Relaxed surfaces of NiV2MoO9 (C2/m)

Miller indices refer to the conventional cell with roughly a = 9.3 Å, b = 3.5 Å, c = 18.5 Å, beta = 95.8°. A slab's termination, or an adsorbate's site, needn't be the most stable one. Unless it was free, the lattice is the bulk crystal's, which may come from another functional.

A (001) slab (2 Mo, 2 Ni, 18 O and 4 V atoms, net moment 4 μB), relaxed in r2SCAN+rVV10 with the first 12 atoms held:
26
Lattice="3.5384 0 0 -1.7692 4.6214 0 0 0 31.704" pbc="T T F"
O 0 1.785 12.211
Ni 1.769 0.687 12.887
O 1.769 4.174 13.522
O 1.769 1.696 14.563
V 1.769 3.333 14.962
O 0 3.586 15.456
O 0 0.363 16.248
V 1.769 0.616 16.742
O 1.769 2.253 17.141
O 0 4.397 18.182
Ni 1.769 3.262 18.817
O 0 2.164 19.493
O 1.769 1.306 7.289
O 0 3.603 8.681
Mo 1.769 0.702 8.842
O 0 0.975 9.494
O 1.769 2.397 10.268
V 0 2.675 10.789
O 0 4.277 11.26
O 1.769 4.293 20.444
V 0 1.274 20.916
O 1.769 1.552 21.436
O 0 2.974 22.21
Mo 1.769 3.247 22.862
O 0 0.346 23.023
O 1.769 2.643 24.415

A (001) slab (4 Mo, 4 Ni, 36 O and 8 V atoms, net moment 8 μB), relaxed in r2SCAN+rVV10 with the first 30 atoms held:
52
Lattice="3.5384 0 0 -1.7692 4.6214 0 0 0 49.9475" pbc="T T F"
V 1.769 3.333 14.962
O 0 3.586 15.456
O 0 0.363 16.248
V 1.769 0.616 16.742
O 1.769 2.253 17.141
O 0 4.397 18.182
Ni 1.769 3.262 18.817
O 0 2.164 19.493
O 1.769 4.304 20.466
V 0 1.288 20.923
O 1.769 1.572 21.442
O 0 2.991 22.213
Mo 1.769 3.264 22.865
O 0 0.361 23.029
O 1.769 2.638 24.414
O 0 4.609 25.534
O 0 2.264 26.918
Mo 0 3.983 27.082
O 1.769 4.256 27.735
O 1.769 1.054 28.506
V 0 1.337 29.025
O 0 2.942 29.481
O 0 0.462 30.454
Ni 0 3.985 31.13
O 1.769 2.85 31.765
O 1.769 0.372 32.807
V 1.769 2.01 33.206
O 0 2.262 33.7
O 1.769 3.661 34.491
V 0 3.914 34.985
O 1.769 1.303 7.312
O 0 3.6 8.704
Mo 1.769 0.699 8.865
O 0 0.97 9.518
O 1.769 2.392 10.292
V 0 2.67 10.812
O 0 4.273 11.281
O 0 1.78 12.236
Ni 1.769 0.691 12.903
O 1.769 4.188 13.528
O 1.769 1.697 14.554
O 1.769 0.929 35.394
O 0 3.058 36.42
Ni 1.769 1.935 37.045
O 0 0.845 37.712
O 1.769 2.974 38.666
V 1.769 4.577 39.135
O 1.769 0.234 39.656
O 0 1.656 40.43
Mo 1.769 1.926 41.082
O 1.769 3.647 41.243
O 1.769 1.322 42.636
